Relaxed surfaces of Lu3AlO6 (Cmc21)

Miller indices refer to the conventional cell with roughly a = 8.6 Å, b = 10.8 Å, c = 5.3 Å. A slab's termination, or an adsorbate's site, needn't be the most stable one. Unless it was free, the lattice is the bulk crystal's, which may come from another functional.

A (110) slab with H2O added as an adsorbate (4 Al, 2 H, 12 Lu and 25 O atoms), relaxed in r2SCAN with the first 12 atoms held:
43
Lattice="5.269 0 0 0 6.9183 0 0 0 28.1611" pbc="T T F"
O 2.063 5.522 6.556
O 1.935 1.599 6.795
Lu 2.737 3.518 6.829
Al 2.707 0.095 7.29
O 4.434 0.213 7.567
O 4.385 3.489 8.044
Lu 0.332 5.396 8.136
O 1.685 3.693 8.596
Lu 0.512 1.778 8.691
O 1.831 6.836 8.893
O 4.498 5.535 10.005
Lu 3.184 3.563 10.146
O 4.373 1.717 10.371
O 1.739 1.978 10.656
Lu 2.935 0.163 10.781
O 1.874 5.123 11.361
Al 0.123 5.279 11.514
O 4.494 3.865 12.101
Lu 0.307 1.937 12.22
O 4.724 6.583 12.519
O 2.091 0.371 13.102
Lu 2.938 5.033 13.41
O 1.865 3.088 13.527
Al 2.762 1.673 14.105
O 4.511 1.833 14.27
Lu 0.304 6.796 14.859
O 4.376 4.995 14.981
O 1.744 5.242 15.26
Lu 0.552 3.387 15.483
O 1.879 1.412 15.614
O 4.48 0.126 16.776
Lu 3.183 5.142 16.933
O 4.34 3.288 17.067
Lu 2.988 1.606 17.492
O 1.742 3.454 17.491
O 1.786 6.765 18.207
Al 0.031 6.905 18.392
Lu 0.214 3.501 18.875
O 4.523 5.38 18.87
O 4.702 1.5 19.096
H 1.864 5.645 19.493
O 1.845 4.832 20.085
H 2.793 4.695 20.216

A (110) slab with H2O added as an adsorbate (4 Al, 2 H, 12 Lu and 25 O atoms), relaxed in r2SCAN with the first 12 atoms held:
43
Lattice="5.269 0 0 0 6.9183 0 0 0 28.1611" pbc="T T F"
O 2.063 5.522 6.556
O 1.935 1.599 6.795
Lu 2.737 3.518 6.829
Al 2.707 0.095 7.29
O 4.434 0.213 7.567
O 4.385 3.489 8.044
Lu 0.332 5.396 8.136
O 1.685 3.693 8.596
Lu 0.512 1.778 8.691
O 1.831 6.836 8.893
O 4.498 5.535 10.005
Lu 3.184 3.563 10.146
O 4.372 1.719 10.371
O 1.739 1.977 10.656
Lu 2.931 0.166 10.779
O 1.875 5.12 11.361
Al 0.123 5.277 11.515
O 4.501 3.864 12.105
Lu 0.301 1.924 12.218
O 4.723 6.576 12.523
O 2.09 0.383 13.091
Lu 2.934 5.039 13.404
O 1.861 3.092 13.527
Al 2.751 1.675 14.11
O 4.499 1.822 14.268
Lu 0.294 6.803 14.87
O 4.364 4.98 15.005
O 1.748 5.274 15.219
Lu 0.542 3.398 15.445
O 1.851 1.417 15.612
O 4.507 0.109 16.823
Lu 3.171 5.118 16.932
O 4.356 3.151 17.113
O 1.707 3.542 17.335
Lu 2.892 1.612 17.531
O 1.88 6.643 18.048
Al 0.171 6.68 18.299
Lu 0.295 3.37 18.828
O 4.699 5.255 18.93
O 4.797 1.211 19.245
O 2.148 2.331 19.606
H 4.285 0.984 20.025
H 2.005 1.614 20.229

A (110) slab with NH3 added as an adsorbate (4 Al, 3 H, 12 Lu, 1 N and 24 O atoms), relaxed in r2SCAN with the first 12 atoms held:
44
Lattice="5.269 0 0 0 6.9183 0 0 0 28.1611" pbc="T T F"
O 2.063 5.522 6.556
O 1.935 1.599 6.795
Lu 2.737 3.518 6.829
Al 2.707 0.095 7.29
O 4.434 0.213 7.567
O 4.385 3.489 8.044
Lu 0.332 5.396 8.136
O 1.685 3.693 8.596
Lu 0.512 1.778 8.691
O 1.831 6.836 8.893
O 4.498 5.535 10.005
Lu 3.184 3.563 10.146
O 4.372 1.718 10.372
O 1.738 1.977 10.66
Lu 2.934 0.162 10.781
O 1.874 5.124 11.363
Al 0.123 5.279 11.516
O 4.493 3.865 12.105
Lu 0.304 1.932 12.221
O 4.726 6.586 12.517
O 2.093 0.369 13.111
Lu 2.939 5.033 13.412
O 1.863 3.091 13.524
Al 2.762 1.679 14.105
O 4.511 1.83 14.276
Lu 0.305 6.793 14.876
O 4.377 4.995 14.98
O 1.746 5.234 15.273
Lu 0.545 3.388 15.482
O 1.875 1.432 15.614
O 4.484 0.097 16.796
Lu 3.161 5.148 16.958
O 4.332 3.268 17.052
Lu 2.981 1.572 17.49
O 1.753 3.455 17.553
O 1.798 6.755 18.137
Al 0.061 6.861 18.406
Lu 0.176 3.447 18.864
O 4.535 5.352 18.927
O 4.699 1.451 19.13
H 2.542 4.811 20.054
N 1.828 4.299 20.583
H 2.32 3.664 21.202
H 1.384 4.996 21.17

A (110) slab with NH3 added as an adsorbate (4 Al, 3 H, 12 Lu, 1 N and 24 O atoms), relaxed in r2SCAN with the first 12 atoms held:
44
Lattice="5.269 0 0 0 6.9183 0 0 0 28.1611" pbc="T T F"
O 2.063 5.522 6.556
O 1.935 1.599 6.795
Lu 2.737 3.518 6.829
Al 2.707 0.095 7.29
O 4.434 0.213 7.567
O 4.385 3.489 8.044
Lu 0.332 5.396 8.136
O 1.685 3.693 8.596
Lu 0.512 1.778 8.691
O 1.831 6.836 8.893
O 4.498 5.535 10.005
Lu 3.184 3.563 10.146
O 4.372 1.723 10.371
O 1.736 1.981 10.671
Lu 2.937 0.172 10.783
O 1.869 5.128 11.362
Al 0.118 5.286 11.515
O 4.495 3.866 12.103
Lu 0.306 1.934 12.239
O 4.708 6.598 12.502
O 2.073 0.375 13.145
Lu 2.929 5.023 13.384
O 1.859 3.071 13.564
Al 2.748 1.661 14.179
O 4.504 1.82 14.316
Lu 0.309 6.808 14.876
O 4.369 4.999 14.951
O 1.732 5.246 15.204
Lu 0.533 3.392 15.505
O 1.9 1.395 15.707
Lu 3.123 5.181 16.823
O 4.591 6.91 16.874
O 4.351 3.374 17.179
O 1.721 3.551 17.371
Lu 3.052 1.689 17.699
O 2.008 6.644 18.156
Al 0.302 6.882 18.355
Lu 0.378 3.374 18.931
O 4.946 1.413 19.065
O 4.866 5.46 19.306
N 2.363 2.668 19.835
H 4.114 5.784 19.813
H 2.93 3.484 20.064
H 2.482 2.043 20.626

A (110) slab with NH3 added as an adsorbate (4 Al, 3 H, 12 Lu, 1 N and 24 O atoms), relaxed in r2SCAN with the first 12 atoms held:
44
Lattice="5.269 0 0 0 6.9183 0 0 0 28.1611" pbc="T T F"
O 2.063 5.522 6.556
O 1.935 1.599 6.795
Lu 2.737 3.518 6.829
Al 2.707 0.095 7.29
O 4.434 0.213 7.567
O 4.385 3.489 8.044
Lu 0.332 5.396 8.136
O 1.685 3.693 8.596
Lu 0.512 1.778 8.691
O 1.831 6.836 8.893
O 4.498 5.535 10.005
Lu 3.184 3.563 10.146
O 4.373 1.722 10.37
O 1.741 1.973 10.662
Lu 2.935 0.163 10.78
O 1.875 5.122 11.36
Al 0.124 5.281 11.514
O 4.496 3.869 12.103
Lu 0.3 1.929 12.22
O 4.73 6.59 12.514
O 2.096 0.366 13.113
Lu 2.934 5.03 13.412
O 1.865 3.091 13.521
Al 2.761 1.678 14.104
O 4.511 1.828 14.275
Lu 0.303 6.791 14.869
O 4.377 4.987 14.973
O 1.745 5.239 15.274
Lu 0.548 3.387 15.478
O 1.868 1.435 15.61
O 4.478 0.101 16.782
O 4.335 3.268 17.048
Lu 3.165 5.144 16.954
Lu 2.978 1.576 17.485
O 1.757 3.451 17.559
O 1.799 6.748 18.131
Al 0.061 6.861 18.39
Lu 0.17 3.447 18.863
O 4.534 5.358 18.908
O 4.703 1.447 19.122
H 2.429 4.976 19.994
N 1.787 4.405 20.555
H 1.295 5.064 21.15
H 2.368 3.837 21.163

A (110) slab (4 Al, 12 Lu and 24 O atoms), relaxed in r2SCAN with the first 12 atoms held:
40
Lattice="5.269 0 0 0 6.9183 0 0 0 28.1611" pbc="T T F"
O 2.063 5.522 6.556
O 1.935 1.599 6.795
Lu 2.737 3.518 6.829
Al 2.707 0.095 7.29
O 4.434 0.213 7.567
O 4.385 3.489 8.044
Lu 0.332 5.396 8.136
O 1.685 3.693 8.596
Lu 0.512 1.778 8.691
O 1.831 6.836 8.893
O 4.498 5.535 10.005
Lu 3.184 3.563 10.146
O 4.372 1.723 10.369
O 1.742 1.972 10.663
Lu 2.935 0.161 10.779
O 1.875 5.127 11.362
Al 0.123 5.282 11.515
O 4.495 3.87 12.104
Lu 0.298 1.927 12.219
O 4.726 6.592 12.511
O 2.093 0.366 13.127
Lu 2.934 5.037 13.417
O 1.862 3.097 13.513
Al 2.759 1.687 14.107
O 4.51 1.833 14.272
Lu 0.304 6.792 14.881
O 4.377 4.986 14.97
O 1.746 5.231 15.29
Lu 0.542 3.394 15.454
O 1.862 1.469 15.614
O 4.469 0.101 16.771
O 4.348 3.257 17.04
Lu 3.151 5.158 16.994
Lu 2.97 1.563 17.498
O 1.788 3.452 17.665
O 1.799 6.747 18.072
Al 0.074 6.853 18.376
Lu 0.108 3.421 18.826
O 4.582 5.346 18.874
O 4.689 1.425 19.098
